Relaxed structures: Pnma Pd3B(010) on R-3m Bi2Te2Se(0001)

4 cells of Pd3B(010) on 7 of Bi2Te2Se(0001), with [10-2] along [41-50]; the film is strained by +4.1% and +1.7% in the plane and −2.7% along its normal. The learned potential PET-MAD placed the film on the substrate, for up to three pairs of terminations. DFT then relaxed up to 6 Å on each side of the interface, with the rest of the substrate held and the rest of the film rigid, and the same atoms of each slab alone.

The interface (32 B, 42 Bi, 96 Pd, 21 Se and 42 Te atoms), relaxed in r2SCAN+rVV10:
233
Lattice="-2.1532 11.1881 0 -8.6126 -7.4588 0 0 0 57.6" pbc="T T F"
Te -6.451 -3.725 7.236
Te -8.604 0.005 7.236
Te -4.298 0.005 7.236
Te -10.757 3.734 7.236
Te -6.451 3.734 7.236
Te -2.145 3.734 7.236
Te -4.298 7.463 7.236
Bi -8.606 -2.481 8.991
Bi -4.3 -2.481 8.991
Bi -6.453 1.248 8.991
Bi -2.147 1.248 8.991
Bi -8.606 4.977 8.991
Bi -4.3 4.977 8.991
Bi -2.147 8.707 8.991
Se -8.608 -4.969 10.842
Se -6.455 -1.24 10.842
Se -2.148 -1.24 10.842
Se -8.608 2.49 10.842
Se -4.302 2.49 10.842
Se -6.455 6.219 10.842
Se -2.148 6.219 10.842
Bi -6.46 -3.729 12.679
Bi -8.613 0 12.679
Bi -4.306 0 12.679
Bi 0 0 12.679
Bi -6.46 3.729 12.679
Bi -2.153 3.729 12.679
Bi -4.306 7.459 12.679
Te -8.613 -2.486 14.438
Te -4.306 -2.486 14.438
Te -6.46 1.243 14.438
Te -2.153 1.243 14.438
Te -8.613 4.973 14.438
Te -4.306 4.973 14.438
Te -2.153 8.702 14.438
Te -8.613 -4.973 17.542
Te -6.46 -1.243 17.542
Te -2.153 -1.243 17.542
Te -8.613 2.486 17.542
Te -4.306 2.486 17.542
Te -6.46 6.216 17.542
Te -2.153 6.216 17.542
Bi -6.46 -3.729 19.301
Bi -8.613 0 19.301
Bi -4.306 0 19.301
Bi 0 0 19.301
Bi -6.46 3.729 19.301
Bi -2.153 3.729 19.301
Bi -4.306 7.459 19.301
Se -8.613 -2.486 21.147
Se -4.306 -2.486 21.147
Se -6.46 1.243 21.147
Se -2.153 1.243 21.147
Se -8.613 4.973 21.147
Se -4.306 4.973 21.147
Se -2.153 8.702 21.147
Bi -8.613 -4.973 22.994
Bi -6.46 -1.243 22.994
Bi -2.153 -1.243 22.994
Bi -8.613 2.486 22.994
Bi -4.306 2.486 22.994
Bi -6.46 6.216 22.994
Bi -2.153 6.216 22.994
Te -6.46 -3.729 24.752
Te -8.613 0 24.752
Te -4.306 0 24.752
Te 0 0 24.752
Te -6.46 3.729 24.752
Te -2.153 3.729 24.752
Te -4.306 7.459 24.752
Te -8.613 -2.486 27.857
Te -4.306 -2.486 27.857
Te -6.46 1.243 27.857
Te -2.153 1.243 27.857
Te -8.613 4.973 27.857
Te -4.306 4.973 27.857
Te -2.153 8.702 27.857
Bi -8.613 -4.973 29.616
Bi -6.46 -1.243 29.616
Bi -2.153 -1.243 29.616
Bi -8.613 2.486 29.616
Bi -4.306 2.486 29.616
Bi -6.46 6.216 29.616
Bi -2.153 6.216 29.616
Se -6.472 -3.664 31.398
Se -0.022 0.011 31.417
Se -4.394 7.427 31.427
Se -8.564 -0.004 31.526
Se -2.108 3.717 31.519
Se -6.395 3.753 31.534
Se -4.291 0.005 31.559
Bi -8.709 5.018 33.125
Bi -2.209 8.598 33.066
Bi -8.596 -2.5 33.225
Bi -4.198 5.052 33.273
Bi -2.139 1.111 33.409
Bi -6.204 1.334 33.415
Bi -4.329 -2.784 33.768
Te -8.778 2.496 34.775
Te -1.962 6.389 35.137
Te -8.524 -4.953 35.244
Te -6.44 -1.245 35.225
Te -2.024 -1.462 35.349
Te -3.967 2.69 35.294
Te -6.541 5.5 35.294
Pd -5.616 7.608 36.497
Pd -6.248 -3.871 36.579
Pd -4.961 0.644 36.584
Pd -1.978 0.964 36.59
Pd -8.642 -2.25 36.662
Pd -7 2.554 36.68
Pd -3.827 5.403 36.672
Pd -10.436 2.839 36.81
Pd -7.931 -5.832 37.852
Pd -8.624 0.557 37.884
Pd -6.952 5.209 37.94
Pd -3.043 7.911 37.888
Pd -6.247 -1.367 37.982
Pd -3.156 -1.247 37.971
Pd -4.617 3.171 38.032
Pd -1.666 3.41 37.962
B -6.339 -4.604 38.503
B -8.299 -1.42 38.512
B -4.744 0.025 38.532
B -1.303 1.365 38.52
B -10.156 1.814 38.526
B -3.188 4.702 38.508
B -5.039 7.893 38.513
B -6.656 3.197 38.567
Pd -8.63 3.094 39.245
Pd -4.805 -3.45 39.322
Pd -7.801 -3.319 39.314
Pd -0.781 -0.497 39.349
Pd -6.225 1.289 39.341
Pd -1.623 5.893 39.282
Pd -3.206 1.194 39.364
Pd -4.59 6.014 39.356
Pd -6.485 -5.548 40.411
Pd -4.868 -0.892 40.442
Pd -7.813 -0.69 40.437
Pd -0.8 2.137 40.433
Pd -3.24 3.797 40.445
Pd -6.203 3.992 40.444
Pd -1.63 8.439 40.435
Pd -4.562 8.668 40.433
B -7.824 -4.477 41.768
Pd -6.331 -2.907 41.768
Pd -9.324 -2.827 41.768
B -4.122 -2.511 41.769
B -9.505 -0.647 41.769
Pd -2.326 -0.03 41.768
B -6.21 0.185 41.768
Pd -7.709 1.834 41.768
Pd -4.716 1.755 41.768
B -2.507 2.15 41.769
Pd -10.099 3.62 41.768
B -7.89 4.015 41.769
B -4.595 4.847 41.768
Pd -3.101 6.417 41.768
Pd -6.094 6.496 41.768
B -2.98 9.508 41.768
Pd -6.48 -5.575 43.106
Pd -4.865 -0.913 43.106
Pd -7.792 -0.668 43.103
Pd -0.794 2.13 43.103
Pd -3.25 3.749 43.106
Pd -6.177 3.994 43.103
Pd -1.635 8.411 43.106
Pd -4.562 8.656 43.103
Pd -4.866 -3.524 44.137
Pd -7.792 -3.278 44.134
Pd -0.795 -0.481 44.134
Pd -3.251 1.138 44.137
Pd -6.177 1.384 44.134
Pd -8.634 3.003 44.137
Pd -1.636 5.8 44.137
Pd -4.563 6.046 44.134
Pd -7.937 -5.947 45.47
B -6.448 -4.375 45.472
B -8.535 -1.68 45.472
Pd -3.331 -1.362 45.47
Pd -6.322 -1.285 45.47
B -4.833 0.286 45.472
Pd -8.714 0.502 45.47
B -1.537 1.117 45.472
B -10.216 2.151 45.472
B -6.92 2.982 45.472
Pd -1.717 3.3 45.47
Pd -4.708 3.376 45.47
B -3.218 4.948 45.472
Pd -7.099 5.164 45.47
B -5.305 7.644 45.472
Pd -3.093 8.038 45.47
Pd -4.868 -3.57 46.822
Pd -7.777 -3.285 46.819
Pd -0.779 -0.488 46.819
Pd -3.253 1.091 46.822
Pd -6.162 1.377 46.819
Pd -8.636 2.956 46.822
Pd -1.638 5.753 46.822
Pd -4.548 6.039 46.819
Pd -6.511 -5.624 47.781
Pd -4.896 -0.963 47.781
Pd -7.805 -0.661 47.775
Pd -0.807 2.136 47.775
Pd -3.281 3.699 47.781
Pd -6.19 4.001 47.775
Pd -1.666 8.361 47.781
Pd -4.575 8.663 47.775
B -7.821 -4.554 49.104
B -4.119 -2.567 49.095
B -9.502 -0.702 49.095
B -6.206 0.107 49.104
B -2.504 2.095 49.095
B -7.887 3.96 49.095
B -4.591 4.769 49.104
B -2.976 9.431 49.104
Pd -9.305 -2.797 49.245
Pd -2.307 0 49.245
Pd -7.69 1.864 49.245
Pd -6.075 6.526 49.245
Pd -6.372 -3.03 49.252
Pd -4.757 1.632 49.252
Pd -10.14 3.496 49.252
Pd -3.142 6.293 49.252
Pd -4.738 -1.044 50.394
Pd -7.641 -0.711 50.39
Pd -10.121 0.821 50.394
Pd -0.643 2.086 50.39
Pd -3.123 3.618 50.394
Pd -6.026 3.95 50.39
Pd -8.506 5.482 50.394
Pd -4.411 8.612 50.39

The strained slab of Pnma Pd3B(010) alone (32 B and 96 Pd atoms), relaxed in r2SCAN+rVV10:
128
Lattice="-2.1532 11.1881 0 -8.6126 -7.4588 0 0 0 26.88" pbc="T T F"
Pd -6.173 -3.72 6.628
Pd -8.683 -2.266 6.626
Pd -1.683 0.529 6.626
Pd -4.555 0.941 6.628
Pd -7.066 2.394 6.626
Pd -9.938 2.806 6.628
Pd -2.943 5.603 6.628
Pd -5.453 7.056 6.626
Pd -7.822 -5.962 7.806
Pd -6.207 -1.3 7.805
Pd -3.209 -1.349 7.807
Pd -8.592 0.515 7.807
Pd -1.595 3.312 7.806
Pd -4.592 3.362 7.806
Pd -6.978 5.177 7.806
Pd -2.977 8.024 7.805
B -6.325 -4.644 8.346
B -8.232 -1.446 8.345
B -4.71 0.018 8.346
B -1.234 1.351 8.345
B -10.093 1.882 8.346
B -6.617 3.215 8.345
B -3.095 4.679 8.346
B -5.002 7.877 8.345
Pd -4.789 -3.442 9.176
Pd -7.77 -3.341 9.176
Pd -0.771 -0.543 9.176
Pd -3.174 1.22 9.177
Pd -6.154 1.321 9.176
Pd -8.557 3.084 9.177
Pd -1.56 5.882 9.176
Pd -4.54 5.983 9.176
Pd -6.418 -5.543 10.293
Pd -4.803 -0.882 10.293
Pd -7.746 -0.686 10.292
Pd -10.186 0.984 10.293
Pd -0.748 2.111 10.292
Pd -3.188 3.781 10.294
Pd -6.131 3.976 10.292
Pd -4.516 8.637 10.292
B -7.776 -4.488 11.612
Pd -6.283 -2.917 11.613
Pd -9.276 -2.838 11.613
B -4.074 -2.522 11.613
B -9.456 -0.657 11.613
Pd -2.278 -0.041 11.613
B -6.161 0.174 11.612
Pd -4.668 1.744 11.613
Pd -7.661 1.824 11.613
B -2.459 2.14 11.613
Pd -10.051 3.609 11.613
B -7.842 4.004 11.613
B -4.546 4.836 11.612
Pd -3.053 6.406 11.613
Pd -6.046 6.485 11.613
B -2.932 9.498 11.612
Pd -4.817 -0.924 12.95
Pd -7.744 -0.678 12.948
Pd -10.2 0.941 12.95
Pd -0.746 2.119 12.948
Pd -3.202 3.738 12.95
Pd -6.129 3.983 12.948
Pd -8.585 5.603 12.95
Pd -4.514 8.645 12.948
Pd -4.818 -3.535 13.981
Pd -7.744 -3.288 13.978
Pd -0.746 -0.491 13.978
Pd -3.203 1.127 13.981
Pd -6.129 1.373 13.978
Pd -8.586 2.992 13.981
Pd -1.588 5.789 13.981
Pd -4.514 6.035 13.978
Pd -7.889 -5.958 15.314
B -6.4 -4.386 15.316
B -8.487 -1.69 15.316
Pd -3.283 -1.373 15.314
Pd -6.274 -1.296 15.314
B -4.785 0.275 15.316
Pd -8.666 0.492 15.314
B -1.489 1.107 15.316
B -10.168 2.14 15.316
B -6.872 2.971 15.316
Pd -1.668 3.289 15.314
Pd -4.66 3.365 15.314
B -3.17 4.937 15.316
Pd -7.051 5.153 15.314
B -5.257 7.633 15.316
Pd -3.045 8.027 15.314
Pd -4.82 -3.581 16.667
Pd -7.729 -3.296 16.663
Pd -0.731 -0.499 16.663
Pd -3.205 1.081 16.667
Pd -6.114 1.366 16.663
Pd -8.588 2.945 16.667
Pd -1.59 5.742 16.667
Pd -4.499 6.028 16.663
Pd -4.848 -0.973 17.625
Pd -7.757 -0.671 17.62
Pd -0.759 2.126 17.62
Pd -3.233 3.688 17.625
Pd -6.142 3.99 17.62
Pd -8.616 5.553 17.625
Pd -1.618 8.35 17.625
Pd -4.527 8.652 17.62
B -7.773 -4.565 18.948
B -4.071 -2.577 18.939
B -9.454 -0.713 18.939
B -6.158 0.097 18.948
B -2.456 2.084 18.939
B -7.839 3.949 18.939
B -4.543 4.758 18.948
B -2.928 9.42 18.948
Pd -6.324 -3.041 19.096
Pd -9.257 -2.808 19.09
Pd -2.259 -0.011 19.09
Pd -4.709 1.621 19.096
Pd -7.642 1.854 19.09
Pd -10.091 3.486 19.096
Pd -3.094 6.283 19.096
Pd -6.027 6.515 19.09
Pd -4.69 -1.055 20.238
Pd -7.592 -0.722 20.235
Pd -10.072 0.81 20.238
Pd -0.595 2.075 20.235
Pd -3.075 3.607 20.238
Pd -5.978 3.94 20.235
Pd -8.458 5.471 20.238
Pd -4.363 8.601 20.235
